Relaxed structures from a DFT study of S substituting for Al at the coincidence interface of Al-terminated θ-CuAl2(001) with two sheets of graphene

They can include metastable forms and reference structures, such as a clean host or a free molecule. Learned potentials proposed many of the starting structures, and made any amorphous part.

A slab (Al59C80Cu30S), relaxed in r2SCAN+rVV10 with the first 58 atoms held:
170
Lattice="5.9905 5.9905 0 -11.981 5.9905 0 0 0 29.23" pbc="T T F"
C -1.664 1.918 9.841
C -3.055 2.309 9.832
C 0.729 2.502 9.838
C -0.66 2.914 9.816
C -5.859 3.106 9.823
C -1.061 4.307 9.814
C -2.451 4.716 9.832
C -7.655 4.902 9.823
C 1.332 4.911 9.85
C -9.041 5.315 9.835
C -0.06 5.302 9.836
C -5.254 5.507 9.826
C 3.722 5.499 9.838
C 2.335 5.91 9.822
C -11.84 6.102 9.85
C -2.864 6.102 9.829
C -4.254 6.506 9.815
C -9.45 6.704 9.817
C -10.842 7.105 9.822
C 1.934 7.302 9.817
C -8.452 7.706 9.832
C 0.545 7.71 9.835
C -4.659 7.897 9.829
C -6.044 8.309 9.832
C -2.257 8.504 9.838
C -8.843 9.097 9.841
C -1.26 9.5 9.814
C -6.454 9.7 9.814
C -7.846 10.1 9.816
C -5.459 10.701 9.836
C 1.737 3.51 9.893
C -3.456 3.708 9.882
C -4.858 4.113 9.86
C -6.648 5.902 9.86
C 4.729 6.506 9.893
C -0.46 6.701 9.895
C -1.862 7.109 9.878
C -7.053 7.305 9.882
C -3.652 8.898 9.878
C -4.059 10.301 9.895
Cu -1.098 0.675 12.141
Cu 1.895 3.673 12.141
Cu -3.961 3.789 12.129
Cu -6.971 6.799 12.129
Cu -0.973 6.787 12.128
Cu -3.974 9.788 12.128
Al -3.086 1.701 13.387
Al -0.11 2.755 13.391
Al -7.935 4.728 13.38
Al -1.942 4.727 13.384
Al 3.975 4.66 13.391
Al -10.982 5.792 13.383
Al -4.933 5.828 13.38
Al 1.022 5.769 13.383
Al -9.06 7.675 13.387
Al -3.03 7.73 13.375
Al -6.034 8.819 13.384
Al -0.043 8.815 13.38
C -0.272 1.516 6.485
C -3.072 2.31 6.485
C -4.466 2.714 6.485
C -0.676 2.909 6.485
C -2.069 3.313 6.484
C 1.72 3.508 6.487
C 0.327 3.912 6.486
C -4.869 4.107 6.486
C -6.263 4.511 6.485
C 2.723 4.511 6.485
C -2.473 4.707 6.485
C -3.867 5.11 6.485
C -9.063 5.306 6.485
C -0.077 5.306 6.486
C -10.456 5.709 6.484
C -1.47 5.709 6.486
C -6.667 5.905 6.486
C 2.319 5.905 6.485
C -8.06 6.308 6.485
C 0.926 6.308 6.485
C -4.27 6.504 6.485
C 4.715 6.504 6.487
C -5.664 6.907 6.485
C 3.322 6.907 6.485
C -10.86 7.103 6.485
C -1.874 7.103 6.487
C -3.268 7.506 6.487
C -8.464 7.702 6.485
C 0.522 7.702 6.485
C -9.857 8.105 6.485
C -0.871 8.105 6.486
C -6.068 8.301 6.485
C -7.461 8.704 6.484
C -3.671 8.9 6.487
C -5.065 9.303 6.486
C -1.275 9.499 6.485
C -2.668 9.902 6.486
C -7.865 10.098 6.485
C -5.468 10.697 6.485
C -6.862 11.1 6.486
Cu -1.044 0.732 14.506
Cu 1.951 3.733 14.508
Cu -4 3.768 14.504
Cu -6.991 6.759 14.502
Cu -1.006 6.761 14.51
Cu -3.996 9.756 14.504
Al 1.02 1.693 15.705
Al -1.975 2.801 15.711
Al -6.048 4.707 15.701
Al -0.08 4.705 15.721
Al -9.045 5.806 15.707
Al -3.055 5.806 15.719
Al 2.895 5.798 15.707
Al -4.946 7.704 15.705
Al 1.027 7.714 15.719
Al -7.96 8.791 15.702
Al -1.954 8.799 15.72
Al -6.064 10.682 15.708
Cu -1.033 0.76 16.886
Cu -4.009 3.76 16.915
Cu 1.97 3.751 16.902
Cu -6.995 6.745 16.902
Cu -1.015 6.754 16.92
Cu -4.005 9.747 16.901
Al -3.077 1.713 18.11
Al -0.065 2.814 18.068
Al -7.954 4.705 18.094
Al -1.983 4.732 18.12
Al 3.985 4.735 18.09
Al -10.961 5.791 18.063
Al -4.971 5.785 18.105
Al 1.002 5.781 18.114
Al -9.035 7.719 18.078
Al -3.043 7.718 18.1
Al -6.048 8.789 18.088
Al -0.03 8.764 18.127
Cu -1.021 0.772 19.251
Cu -4.019 3.754 19.322
Cu 1.97 3.767 19.3
Cu -7.008 6.754 19.299
Cu -1.021 6.757 19.327
Cu -4.019 9.742 19.293
Al 1.059 1.706 20.402
Al -1.916 2.861 20.412
Al -7.948 8.813 20.403
Al -6.073 10.722 20.397
Al -6.066 4.733 20.477
Al -9.055 5.786 20.452
Al -3.09 5.82 20.471
Al 2.952 5.807 20.527
Al -5.005 7.738 20.535
Al 1.059 7.675 20.545
Al -1.994 8.831 20.473
Al 0.055 4.836 20.636
Cu -0.986 0.816 21.638
Cu 2.075 3.758 21.726
Cu -1.05 6.814 21.748
Cu -4 3.725 21.779
Cu -7.026 6.824 21.776
Cu -4.063 9.748 21.755
Al 0.003 2.839 22.683
Al -1.892 4.695 22.706
Al -11.027 5.785 22.737
Al -4.959 5.814 22.746
Al -9.159 7.645 22.695
Al -3.117 7.665 22.733
Al -0.187 8.927 22.688
Al -6.364 9.122 22.653
Al -8.02 4.777 22.76
Al -2.76 1.949 22.929
Al 3.779 5.093 23.071
S 2.829 6.504 24.554

A slab (Al59C80Cu30S), relaxed in r2SCAN+rVV10 with the first 58 atoms held:
170
Lattice="5.9905 5.9905 0 -11.981 5.9905 0 0 0 29.23" pbc="T T F"
C -1.664 1.918 9.841
C -3.055 2.309 9.832
C 0.729 2.502 9.838
C -0.66 2.914 9.816
C -5.859 3.106 9.823
C -1.061 4.307 9.814
C -2.451 4.716 9.832
C -7.655 4.902 9.823
C 1.332 4.911 9.85
C -9.041 5.315 9.835
C -0.06 5.302 9.836
C -5.254 5.507 9.826
C 3.722 5.499 9.838
C 2.335 5.91 9.822
C -11.84 6.102 9.85
C -2.864 6.102 9.829
C -4.254 6.506 9.815
C -9.45 6.704 9.817
C -10.842 7.105 9.822
C 1.934 7.302 9.817
C -8.452 7.706 9.832
C 0.545 7.71 9.835
C -4.659 7.897 9.829
C -6.044 8.309 9.832
C -2.257 8.504 9.838
C -8.843 9.097 9.841
C -1.26 9.5 9.814
C -6.454 9.7 9.814
C -7.846 10.1 9.816
C -5.459 10.701 9.836
C 1.737 3.51 9.893
C -3.456 3.708 9.882
C -4.858 4.113 9.86
C -6.648 5.902 9.86
C 4.729 6.506 9.893
C -0.46 6.701 9.895
C -1.862 7.109 9.878
C -7.053 7.305 9.882
C -3.652 8.898 9.878
C -4.059 10.301 9.895
Cu -1.098 0.675 12.141
Cu 1.895 3.673 12.141
Cu -3.961 3.789 12.129
Cu -6.971 6.799 12.129
Cu -0.973 6.787 12.128
Cu -3.974 9.788 12.128
Al -3.086 1.701 13.387
Al -0.11 2.755 13.391
Al -7.935 4.728 13.38
Al -1.942 4.727 13.384
Al 3.975 4.66 13.391
Al -10.982 5.792 13.383
Al -4.933 5.828 13.38
Al 1.022 5.769 13.383
Al -9.06 7.675 13.387
Al -3.03 7.73 13.375
Al -6.034 8.819 13.384
Al -0.043 8.815 13.38
C -0.209 1.52 6.486
C -3.009 2.315 6.486
C -4.402 2.719 6.486
C -0.613 2.914 6.485
C -2.006 3.318 6.485
C 1.783 3.513 6.487
C 0.39 3.917 6.486
C -4.806 4.112 6.486
C -6.2 4.516 6.486
C 2.786 4.516 6.486
C -2.41 4.711 6.486
C -3.803 5.115 6.486
C -8.999 5.31 6.485
C -0.014 5.31 6.486
C -10.393 5.714 6.485
C -1.407 5.714 6.487
C -6.603 5.909 6.486
C 2.382 5.909 6.485
C -7.997 6.313 6.485
C 0.989 6.313 6.485
C -4.207 6.508 6.485
C 4.779 6.508 6.487
C -5.601 6.912 6.485
C 3.385 6.912 6.486
C -10.797 7.107 6.485
C -1.811 7.107 6.488
C -3.204 7.511 6.487
C -8.4 7.707 6.485
C 0.585 7.707 6.486
C -9.794 8.11 6.486
C -0.808 8.11 6.486
C -6.004 8.306 6.486
C -7.398 8.709 6.485
C -3.608 8.905 6.488
C -5.001 9.308 6.486
C -1.212 9.504 6.485
C -2.605 9.907 6.486
C -7.801 10.103 6.485
C -5.405 10.702 6.486
C -6.799 11.105 6.486
Cu -1.038 0.728 14.511
Cu 1.951 3.732 14.515
Cu -3.998 3.769 14.501
Cu -6.995 6.761 14.498
Cu -1.004 6.762 14.505
Cu -3.995 9.755 14.504
Al 1.024 1.691 15.716
Al -1.966 2.792 15.7
Al -6.056 4.71 15.692
Al -0.08 4.704 15.72
Al -9.04 5.802 15.709
Al -3.053 5.816 15.709
Al 2.908 5.787 15.714
Al -4.948 7.703 15.71
Al 1.033 7.707 15.709
Al -7.964 8.789 15.705
Al -1.95 8.803 15.717
Al -6.061 10.678 15.714
Cu -1.02 0.743 16.901
Cu 1.972 3.745 16.912
Cu -4.007 3.76 16.893
Cu -6.998 6.75 16.899
Cu -1.005 6.759 16.912
Cu -4.003 9.748 16.904
Al -3.042 1.717 18.073
Al -0.048 2.771 18.109
Al -7.977 4.729 18.108
Al -1.961 4.723 18.079
Al 4.013 4.698 18.103
Al -10.949 5.78 18.095
Al -4.981 5.782 18.09
Al 1.017 5.782 18.101
Al -9.034 7.705 18.089
Al -3.028 7.723 18.106
Al -6.029 8.775 18.092
Al -0.067 8.8 18.109
Cu -1.008 0.743 19.287
Cu 1.976 3.745 19.308
Cu -4.006 3.751 19.262
Cu -7.016 6.737 19.298
Cu -1.008 6.758 19.32
Cu -3.994 9.741 19.31
Al 1.091 1.642 20.445
Al -1.927 2.805 20.419
Al -3.063 5.787 20.419
Al -4.956 7.666 20.4
Al -6.046 4.705 20.52
Al -0.057 4.719 20.49
Al 2.942 5.794 20.475
Al 1.035 7.701 20.458
Al -7.944 8.784 20.455
Al -1.957 8.795 20.549
Al -6.043 10.673 20.45
Al -8.946 5.661 20.629
Cu -0.98 0.738 21.729
Cu -3.996 3.739 21.656
Cu -6.956 6.751 21.712
Cu -4.035 9.64 21.747
Cu 1.996 3.743 21.763
Cu -1.042 6.773 21.798
Al -3.022 1.73 22.702
Al -0.101 2.83 22.689
Al 4.121 4.63 22.702
Al -1.99 4.668 22.721
Al -10.894 5.76 22.719
Al 1.105 5.875 22.707
Al -3.352 7.397 22.66
Al -9.053 7.629 22.71
Al -6.039 8.725 22.784
Al 0.002 8.75 22.802
Al -5.219 5.51 23.065
S -6.214 4.106 24.527

A slab (Al59C80Cu30S), relaxed in r2SCAN+rVV10 with the first 58 atoms held:
170
Lattice="5.9905 5.9905 0 -11.981 5.9905 0 0 0 29.23" pbc="T T F"
C -1.664 1.918 9.841
C -3.055 2.309 9.832
C 0.729 2.502 9.838
C -0.66 2.914 9.816
C -5.859 3.106 9.823
C -1.061 4.307 9.814
C -2.451 4.716 9.832
C -7.655 4.902 9.823
C 1.332 4.911 9.85
C -9.041 5.315 9.835
C -0.06 5.302 9.836
C -5.254 5.507 9.826
C 3.722 5.499 9.838
C 2.335 5.91 9.822
C -11.84 6.102 9.85
C -2.864 6.102 9.829
C -4.254 6.506 9.815
C -9.45 6.704 9.817
C -10.842 7.105 9.822
C 1.934 7.302 9.817
C -8.452 7.706 9.832
C 0.545 7.71 9.835
C -4.659 7.897 9.829
C -6.044 8.309 9.832
C -2.257 8.504 9.838
C -8.843 9.097 9.841
C -1.26 9.5 9.814
C -6.454 9.7 9.814
C -7.846 10.1 9.816
C -5.459 10.701 9.836
C 1.737 3.51 9.893
C -3.456 3.708 9.882
C -4.858 4.113 9.86
C -6.648 5.902 9.86
C 4.729 6.506 9.893
C -0.46 6.701 9.895
C -1.862 7.109 9.878
C -7.053 7.305 9.882
C -3.652 8.898 9.878
C -4.059 10.301 9.895
Cu -1.098 0.675 12.141
Cu 1.895 3.673 12.141
Cu -3.961 3.789 12.129
Cu -6.971 6.799 12.129
Cu -0.973 6.787 12.128
Cu -3.974 9.788 12.128
Al -3.086 1.701 13.387
Al -0.11 2.755 13.391
Al -7.935 4.728 13.38
Al -1.942 4.727 13.384
Al 3.975 4.66 13.391
Al -10.982 5.792 13.383
Al -4.933 5.828 13.38
Al 1.022 5.769 13.383
Al -9.06 7.675 13.387
Al -3.03 7.73 13.375
Al -6.034 8.819 13.384
Al -0.043 8.815 13.38
S -6.113 3.794 4.42
C -5.898 3.058 6.169
C -6.325 4.519 6.168
C -4.479 2.67 6.422
C -7.745 4.907 6.421
C -5.288 5.513 6.442
C -0.944 8.055 6.444
C 0.079 0.097 6.517
C -0.322 1.49 6.517
C -1.714 1.89 6.513
C 2.07 2.094 6.503
C 0.676 2.495 6.514
C 3.074 3.093 6.497
C -2.117 3.281 6.524
C -3.512 3.676 6.489
C 0.271 3.886 6.516
C -1.118 4.285 6.534
C 2.673 4.484 6.497
C 1.277 4.893 6.496
C -3.927 5.09 6.501
C 5.072 5.082 6.514
C 3.678 5.483 6.504
C -10.509 5.687 6.515
C -1.527 5.679 6.543
C -2.916 6.087 6.545
C -8.122 6.29 6.469
C 0.877 6.276 6.475
C -9.512 6.694 6.501
C -0.527 6.681 6.502
C -5.705 6.887 6.5
C 3.279 6.874 6.501
C -7.109 7.292 6.475
C 1.889 7.278 6.469
C -3.316 7.481 6.545
C -4.705 7.889 6.542
C -2.306 8.477 6.502
C -7.51 8.675 6.496
C -5.115 9.283 6.535
C -6.504 9.682 6.515
C -2.721 9.891 6.489
C -4.115 10.287 6.526
Cu -1.04 0.731 14.511
Cu 1.951 3.729 14.511
Cu -3.998 3.767 14.503
Cu -6.995 6.76 14.498
Cu -1.004 6.763 14.506
Cu -3.995 9.755 14.507
Al 1.02 1.69 15.716
Al -1.969 2.8 15.705
Al -6.05 4.712 15.697
Al -0.082 4.705 15.713
Al -9.042 5.803 15.707
Al -3.053 5.81 15.714
Al 2.904 5.79 15.708
Al -4.95 7.702 15.706
Al 1.03 7.712 15.72
Al -7.959 8.79 15.7
Al -1.952 8.8 15.718
Al -6.061 10.681 15.71
Cu -1.029 0.75 16.897
Cu 1.97 3.746 16.9
Cu -4.004 3.762 16.91
Cu -6.998 6.752 16.901
Cu -1.012 6.752 16.916
Cu -4.006 9.747 16.907
Al -3.052 1.729 18.093
Al -0.066 2.789 18.097
Al -7.973 4.726 18.094
Al -1.985 4.729 18.117
Al 4.011 4.704 18.09
Al -10.963 5.785 18.084
Al -4.974 5.789 18.089
Al 1.013 5.787 18.094
Al -9.037 7.707 18.078
Al -3.044 7.714 18.093
Al -6.034 8.774 18.101
Al -0.051 8.786 18.106
Cu -1.018 0.756 19.278
Cu 1.973 3.749 19.281
Cu -4.016 3.754 19.317
Cu -7.023 6.752 19.301
Cu -1.014 6.757 19.328
Cu -4.011 9.756 19.307
Al 1.066 1.665 20.423
Al -6.083 4.721 20.425
Al 2.922 5.804 20.445
Al -7.95 8.796 20.446
Al -1.979 8.817 20.444
Al -6.062 10.689 20.446
Al -1.951 2.799 20.461
Al -0.065 4.7 20.47
Al -3.061 5.794 20.502
Al -4.956 7.683 20.451
Al 1.018 7.715 20.528
Al -8.986 5.723 20.591
Cu -0.995 0.745 21.714
Cu 1.992 3.738 21.715
Cu -6.984 6.761 21.733
Cu -4.033 9.706 21.736
Cu -4.008 3.732 21.771
Cu -1.002 6.772 21.795
Al -0.325 9.083 22.604
Al -3.055 1.653 22.711
Al -0.049 2.785 22.714
Al -1.908 4.652 22.731
Al 4.057 4.676 22.708
Al -10.915 5.802 22.704
Al -4.965 5.79 22.748
Al 1.093 5.804 22.713
Al -3.129 7.644 22.722
Al -9.078 7.662 22.699
Al -6.072 8.798 22.749

A slab (Al60C80Cu30), relaxed in r2SCAN+rVV10 with the first 58 atoms held:
170
Lattice="5.9905 5.9905 0 -11.981 5.9905 0 0 0 29.23" pbc="T T F"
C -1.664 1.918 9.841
C -3.055 2.309 9.832
C 0.729 2.502 9.838
C -0.66 2.914 9.816
C -5.859 3.106 9.823
C -1.061 4.307 9.814
C -2.451 4.716 9.832
C -7.655 4.902 9.823
C 1.332 4.911 9.85
C -9.041 5.315 9.835
C -0.06 5.302 9.836
C -5.254 5.507 9.826
C 3.722 5.499 9.838
C 2.335 5.91 9.822
C -11.84 6.102 9.85
C -2.864 6.102 9.829
C -4.254 6.506 9.815
C -9.45 6.704 9.817
C -10.842 7.105 9.822
C 1.934 7.302 9.817
C -8.452 7.706 9.832
C 0.545 7.71 9.835
C -4.659 7.897 9.829
C -6.044 8.309 9.832
C -2.257 8.504 9.838
C -8.843 9.097 9.841
C -1.26 9.5 9.814
C -6.454 9.7 9.814
C -7.846 10.1 9.816
C -5.459 10.701 9.836
C 1.737 3.51 9.893
C -3.456 3.708 9.882
C -4.858 4.113 9.86
C -6.648 5.902 9.86
C 4.729 6.506 9.893
C -0.46 6.701 9.895
C -1.862 7.109 9.878
C -7.053 7.305 9.882
C -3.652 8.898 9.878
C -4.059 10.301 9.895
Cu -1.098 0.675 12.141
Cu 1.895 3.673 12.141
Cu -3.961 3.789 12.129
Cu -6.971 6.799 12.129
Cu -0.973 6.787 12.128
Cu -3.974 9.788 12.128
Al -3.086 1.701 13.387
Al -0.11 2.755 13.391
Al -7.935 4.728 13.38
Al -1.942 4.727 13.384
Al 3.975 4.66 13.391
Al -10.982 5.792 13.383
Al -4.933 5.828 13.38
Al 1.022 5.769 13.383
Al -9.06 7.675 13.387
Al -3.03 7.73 13.375
Al -6.034 8.819 13.384
Al -0.043 8.815 13.38
C 0.065 0.172 6.484
C -0.338 1.565 6.483
C -1.732 1.969 6.483
C 2.058 2.165 6.483
C 0.665 2.568 6.483
C -4.532 2.764 6.482
C -5.925 3.167 6.482
C 3.061 3.167 6.484
C -2.135 3.363 6.483
C -3.529 3.766 6.483
C 0.261 3.962 6.482
C -1.133 4.365 6.482
C -6.329 4.561 6.481
C 2.657 4.561 6.483
C -7.722 4.964 6.482
C 1.264 4.964 6.484
C -3.933 5.16 6.482
C 5.053 5.16 6.483
C -5.326 5.563 6.481
C 3.66 5.563 6.483
C -10.522 5.759 6.484
C -1.536 5.759 6.483
C -2.93 6.162 6.482
C -8.126 6.358 6.483
C 0.86 6.358 6.483
C -9.519 6.761 6.483
C -0.534 6.761 6.484
C -5.73 6.957 6.482
C 3.256 6.957 6.482
C -7.123 7.361 6.484
C 1.863 7.36 6.482
C -3.334 7.556 6.481
C -4.727 7.959 6.482
C -0.937 8.155 6.483
C -2.331 8.558 6.483
C -7.527 8.754 6.483
C -5.131 9.353 6.483
C -6.524 9.757 6.482
C -2.735 9.952 6.483
C -4.128 10.356 6.485
Cu -1.041 0.731 14.517
Cu 1.951 3.73 14.519
Cu -3.998 3.766 14.506
Cu -6.995 6.763 14.504
Cu -1.005 6.763 14.51
Cu -3.997 9.755 14.511
Al 1.015 1.69 15.718
Al -1.968 2.795 15.708
Al -6.048 4.715 15.697
Al -0.078 4.703 15.717
Al -9.046 5.807 15.709
Al -3.055 5.809 15.711
Al 2.909 5.786 15.718
Al -4.951 7.705 15.71
Al 1.036 7.705 15.711
Al -7.963 8.791 15.706
Al -1.953 8.804 15.715
Al -6.062 10.686 15.715
Cu -1.028 0.75 16.915
Cu 1.969 3.743 16.916
Cu -4.008 3.759 16.908
Cu -7.002 6.753 16.906
Cu -1.011 6.753 16.911
Cu -4.007 9.749 16.911
Al -3.048 1.724 18.093
Al -0.058 2.782 18.102
Al -7.97 4.723 18.095
Al -1.979 4.723 18.096
Al 4.001 4.714 18.101
Al -10.973 5.782 18.094
Al -4.977 5.785 18.088
Al 1.011 5.781 18.095
Al -9.035 7.713 18.092
Al -3.042 7.718 18.09
Al -6.038 8.78 18.094
Al -0.048 8.781 18.096
Cu -1.019 0.754 19.312
Cu -4.011 3.755 19.304
Cu 1.974 3.752 19.312
Cu -7.006 6.751 19.303
Cu -1.017 6.751 19.308
Cu -4.01 9.745 19.308
Al 1.03 1.705 20.479
Al -1.961 2.805 20.472
Al -6.063 4.702 20.467
Al -0.074 4.703 20.477
Al -9.055 5.803 20.473
Al -3.065 5.802 20.474
Al 2.925 5.801 20.479
Al -4.959 7.695 20.472
Al 1.032 7.697 20.474
Al -7.953 8.796 20.471
Al -1.961 8.797 20.476
Al -6.061 10.69 20.476
Cu -4.013 3.753 21.749
Cu -7.008 6.749 21.749
Cu -1.015 0.757 21.76
Cu 1.978 3.755 21.758
Cu -1.019 6.75 21.757
Cu -4.011 9.743 21.754
Al -3.09 1.686 22.72
Al -0.099 2.834 22.721
Al -7.929 4.679 22.72
Al -1.941 4.676 22.72
Al 4.058 4.67 22.721
Al -10.914 5.827 22.717
Al -4.94 5.817 22.719
Al 1.062 5.833 22.718
Al -9.08 7.676 22.72
Al -3.104 7.664 22.714
Al -6.083 8.816 22.722
Al -0.097 8.826 22.718
